Relaxed structures from a DFT study of a free-standing (0001) film of 8 cation layers cut from α (corundum, R-3c) Al2O3; indexed on a 4.8 × 4.8 × 13.0 Å cell, with 2 H2O taken up on each face per 20 Å² cell

They can include metastable forms, forms that only their symmetry keeps from distorting, and reference structures, such as a clean host or a free molecule. Many lattices were held, and may come from another functional. Learned potentials proposed many of the starting structures, and made any amorphous part.

A film (16 Al, 8 H and 28 O atoms), relaxed in r2SCAN+rVV10:
52
Lattice="4.7496 0 0 2.3748 4.1133 0 0 0 34.7" pbc="T T F"
H 0.666 0.133 6.998
H 3.194 0.615 7.076
O 2.299 0.975 7.283
H 2.356 1.955 7.289
O 2.277 3.835 7.435
H 2.064 0.381 8.835
Al 7.027 4.043 9.173
O 1.653 0.012 9.684
O 3.886 1.346 9.839
O 1.584 2.613 9.842
Al 4.774 2.669 10.686
Al 2.408 1.396 11.007
O 3.307 2.758 11.924
O 5.464 4.014 11.945
O 5.518 1.458 11.958
Al 0.002 0.004 12.788
Al 4.759 2.756 13.277
O 1.459 0.001 14.119
O 4.029 1.27 14.104
O 1.657 2.863 14.106
Al 2.382 1.378 14.945
Al 0.009 0.009 15.431
O 3.111 0.121 16.268
O 0.927 1.382 16.268
O 3.109 2.639 16.271
Al 4.758 2.752 17.111
Al 2.383 1.382 17.589
O 4.03 1.492 18.431
O 6.21 2.753 18.429
O 4.03 4.014 18.43
Al 0.008 0.009 19.268
Al 4.755 2.753 19.754
O 3.303 0.011 20.594
O 0.735 1.273 20.596
O 3.101 2.864 20.581
Al 2.387 1.384 21.422
Al 4.75 0.015 21.912
O 1.642 0.079 22.741
O 3.829 1.403 22.755
O 1.663 2.643 22.775
Al 4.784 2.741 23.693
Al 2.32 1.329 24.014
O 5.48 1.436 24.861
O 5.426 4.063 24.857
O 3.207 2.703 25.015
Al 4.636 0.064 25.526
H 3.732 2.532 25.865
O 6.831 4.076 27.265
O 4.364 2.625 27.416
H 5.241 3.066 27.411
H 4.499 1.671 27.623
H 2.819 3.619 27.702

A film (16 Al, 8 H and 28 O atoms), relaxed in r2SCAN+rVV10:
52
Lattice="4.7496 0 0 2.3748 4.1133 0 0 0 34.7" pbc="T T F"
H 3.938 0.132 7.003
H 1.42 0.647 7.012
O 2.311 0.98 7.272
H 2.286 1.96 7.267
O 2.357 3.873 7.424
H 2.071 0.377 8.849
Al 7.009 4.044 9.165
O 1.637 0.003 9.68
O 3.87 1.344 9.839
O 1.575 2.612 9.848
Al 4.761 2.666 10.686
Al 2.395 1.395 11.011
O 3.295 2.755 11.927
O 5.45 4.011 11.946
O 5.504 1.454 11.959
Al 4.738 0.001 12.788
Al 4.745 2.752 13.277
O 4.015 1.266 14.104
O 6.392 2.859 14.105
O 3.82 4.11 14.119
Al 2.368 1.374 14.944
Al 4.745 0.004 15.431
O 3.096 0.116 16.267
O 0.913 1.377 16.267
O 3.095 2.634 16.27
Al 4.743 2.747 17.109
Al 2.368 1.376 17.587
O 4.015 1.486 18.429
O 6.195 2.747 18.427
O 4.016 4.008 18.428
Al 4.743 0.003 19.265
Al 4.739 2.746 19.752
O 3.288 0.004 20.591
O 5.47 1.267 20.592
O 3.086 2.857 20.577
Al 2.371 1.377 21.419
Al 4.734 0.008 21.908
O 1.627 0.072 22.737
O 3.813 1.396 22.751
O 1.647 2.636 22.771
Al 4.768 2.734 23.688
Al 2.304 1.322 24.009
O 5.464 1.429 24.856
O 5.41 4.056 24.852
O 3.191 2.696 25.01
Al 4.62 0.057 25.521
H 3.716 2.525 25.86
O 6.814 4.068 27.26
O 4.347 2.618 27.411
H 5.224 3.058 27.405
H 4.482 1.663 27.618
H 2.802 3.612 27.697

A film (16 Al, 8 H and 28 O atoms), relaxed in r2SCAN+rVV10:
52
Lattice="4.7496 0 0 2.3748 4.1133 0 0 0 34.8" pbc="T T F"
H 3.558 1.035 7.023
H 2.745 2.417 7.113
H 1.077 0.483 7.261
O 2.741 1.463 7.357
O 0.251 0.021 7.5
H 3.386 1.591 8.934
Al 2.501 4.056 9.251
O 3.925 1.417 9.769
O 1.703 0.065 9.936
O 1.651 2.688 9.911
Al 4.814 2.796 10.768
Al 2.348 1.384 11.092
O 5.471 1.484 12.008
O 3.303 2.721 12.027
O 5.492 4.045 12.041
Al 2.384 4.11 12.869
Al 4.748 2.741 13.359
O 1.456 0 14.186
O 4.033 1.26 14.2
O 1.649 2.851 14.186
Al 2.379 1.371 15.026
Al 0.001 0.001 15.511
O 3.103 0.11 16.348
O 3.104 2.632 16.349
O 0.924 1.371 16.35
Al 4.752 2.741 17.19
Al 2.376 1.371 17.669
O 4.023 1.481 18.509
O 6.203 2.742 18.508
O 4.024 4.002 18.51
Al 2.376 4.111 19.347
Al 4.748 2.742 19.833
O 0.728 1.262 20.673
O 3.094 2.852 20.658
O 5.671 4.112 20.672
Al 2.38 1.372 21.499
Al 4.743 0.003 21.989
O 1.636 0.066 22.818
O 3.822 1.391 22.832
O 1.656 2.631 22.852
Al 4.777 2.728 23.769
Al 2.313 1.317 24.09
O 5.474 1.423 24.937
O 5.419 4.05 24.934
O 3.201 2.69 25.091
Al 4.63 0.051 25.602
H 3.726 2.519 25.942
O 6.826 4.061 27.34
O 4.359 2.61 27.489
H 5.236 3.051 27.483
H 4.494 1.656 27.697
H 2.814 3.605 27.777
